Relaxed structures: Ir3Se2Te4

Films of Ir3Se2Te4 with (110) faces were cut to different thicknesses. Each has the bulk's composition, and bare surfaces. Indices refer to the conventional cell of the ordered crystal (C2/m). The in-plane lattice was held at the bulk's, and all atoms relaxed.

The (110) surface of Ir3Se2Te4 (C2/m), 3.9 Å film, relaxed in r2SCAN (VASP):
9
Lattice="5.2767 0.0104 0 -0.4233 9.9779 0 0 0 16.5033" pbc="T T F"
Se 0.728 2.8 7.085
Te 4.05 5.668 7.123
Te 1.698 9.571 7.3
Ir 2.297 4.204 8.2
Ir 0.002 0.784 8.252
Ir 2.559 7.353 8.303
Te 3.159 1.985 9.204
Te 0.807 5.888 9.38
Se 4.129 8.757 9.418

The (110) surface of Ir3Se2Te4 (C2/m), 3.9 Å film, relaxed in PBEsol (VASP):
9
Lattice="5.1757 0 0 -0.4348 9.9275 0 0 0 16.5033" pbc="T T F"
Se 0.682 2.816 7.127
Te 4.013 5.614 7.109
Te 1.719 9.533 7.286
Ir 2.26 4.215 8.244
Ir 0 0.78 8.252
Ir 2.481 7.273 8.259
Te 3.021 1.954 9.217
Te 0.728 5.874 9.394
Se 4.058 8.672 9.377

The (110) surface of Ir3Se2Te4 (C2/m), 11.6 Å film, relaxed in r2SCAN (VASP):
27
Lattice="5.2767 0.0104 0 -0.4233 9.9779 0 0 0 24.2177" pbc="T T F"
Te 1.159 9.51 6.498
Te 3.607 5.171 7.317
Ir 2.578 7.562 7.296
Se 1.01 2.999 7.786
Ir 0.135 0.723 8.357
Se 3.966 8.53 8.895
Te 1.12 6.562 9.128
Ir 2.394 4.252 9.522
Te 3.813 2.091 9.926
Te 1.577 0.345 10.406
Ir 2.432 8.112 10.842
Te 3.745 5.774 11.221
Se 1.029 3.838 11.614
Ir 0.003 1.568 12.109
Se 3.831 9.286 12.604
Te 1.115 7.35 12.997
Ir 2.427 5.012 13.376
Te 3.706 2.801 13.812
Te 1.47 1.056 14.292
Ir 2.466 8.873 14.696
Te 3.74 6.563 15.09
Se 0.893 4.595 15.322
Ir 5.148 2.424 15.861
Se 4.273 0.148 16.432
Ir 2.282 5.563 16.922
Te 1.253 7.953 16.901
Te 3.7 3.614 17.72

The (110) surface of Ir3Se2Te4 (C2/m), 11.6 Å film, relaxed in PBEsol (VASP):
27
Lattice="5.1757 0 0 -0.4348 9.9275 0 0 0 24.2177" pbc="T T F"
Te 1.072 9.418 6.497
Ir 2.49 7.491 7.295
Te 3.532 5.108 7.351
Se 0.966 3.009 7.799
Ir 0.125 0.727 8.338
Se 3.874 8.473 8.887
Te 1.044 6.514 9.145
Ir 2.326 4.22 9.549
Te 3.746 2.081 9.928
Te 1.54 0.328 10.405
Ir 2.375 8.059 10.837
Te 3.686 5.737 11.225
Se 0.988 3.826 11.625
Ir 0 1.56 12.109
Se 3.753 9.222 12.592
Te 1.055 7.31 12.992
Ir 2.366 4.989 13.381
Te 3.636 2.792 13.812
Te 1.43 1.039 14.29
Ir 2.415 8.827 14.668
Te 3.697 6.534 15.073
Se 0.867 4.574 15.331
Ir 5.051 2.393 15.88
Se 4.21 0.111 16.419
Ir 2.251 5.557 16.923
Te 1.209 7.94 16.866
Te 3.669 3.63 17.721

The (110) surface of Ir3Se2Te4 (C2/m), 15.4 Å film, relaxed in r2SCAN (VASP):
36
Lattice="5.2767 0.0104 0 -0.4233 9.9779 0 0 0 28.0749" pbc="T T F"
Te 1.168 9.51 6.494
Te 3.62 5.174 7.329
Ir 2.58 7.56 7.295
Se 1.01 3.009 7.805
Ir 0.139 0.722 8.349
Se 3.978 8.527 8.887
Te 1.125 6.555 9.125
Ir 2.406 4.252 9.531
Te 3.819 2.092 9.923
Te 1.584 0.344 10.392
Ir 2.443 8.105 10.831
Te 3.743 5.774 11.246
Se 1.044 3.85 11.629
Ir 0.021 1.581 12.096
Se 3.843 9.286 12.589
Te 1.126 7.328 12.979
Ir 2.439 5.006 13.411
Te 3.773 2.833 13.852
Te 1.512 1.097 14.223
Ir 2.422 8.902 14.664
Te 3.735 6.581 15.096
Se 1.018 4.622 15.486
Ir -0.013 2.339 15.979
Se 4.24 0.08 16.446
Te 1.118 8.134 16.829
Ir 2.419 5.804 17.244
Te 3.7 3.586 17.683
Te 1.465 1.839 18.152
Ir 2.455 9.656 18.544
Te 3.736 7.353 18.95
Se 0.884 5.382 19.188
Ir -0.131 3.198 19.726
Se 4.275 0.922 20.27
Te 1.241 8.735 20.746
Ir 2.281 6.349 20.78
Te 3.693 4.398 21.581

The (110) surface of Ir3Se2Te4 (C2/m), 15.4 Å film, relaxed in PBEsol (VASP):
36
Lattice="5.1757 0 0 -0.4348 9.9275 0 0 0 28.0749" pbc="T T F"
Te 1.089 9.423 6.495
Ir 2.492 7.487 7.295
Te 3.546 5.109 7.365
Se 0.967 3.013 7.816
Ir 0.126 0.722 8.33
Se 3.883 8.467 8.882
Te 1.05 6.506 9.144
Ir 2.338 4.217 9.558
Te 3.749 2.076 9.925
Te 1.543 0.322 10.393
Ir 2.384 8.05 10.831
Te 3.684 5.734 11.253
Se 1.004 3.834 11.64
Ir 0.013 1.569 12.096
Se 3.757 9.217 12.589
Te 1.065 7.284 12.978
Ir 2.378 4.979 13.417
Te 3.704 2.821 13.852
Te 1.472 1.079 14.223
Ir 2.363 8.849 14.658
Te 3.676 6.544 15.096
Se 0.984 4.61 15.486
Ir -0.013 2.331 15.979
Se 4.172 0.065 16.435
Te 1.057 8.094 16.822
Ir 2.356 5.777 17.244
Te 3.632 3.578 17.682
Te 1.426 1.824 18.15
Ir 2.403 9.61 18.517
Te 3.691 7.322 18.931
Se 0.858 5.361 19.193
Ir -0.126 3.178 19.745
Se 4.209 0.887 20.259
Te 1.195 8.718 20.71
Ir 2.249 6.341 20.78
Te 3.652 4.405 21.579
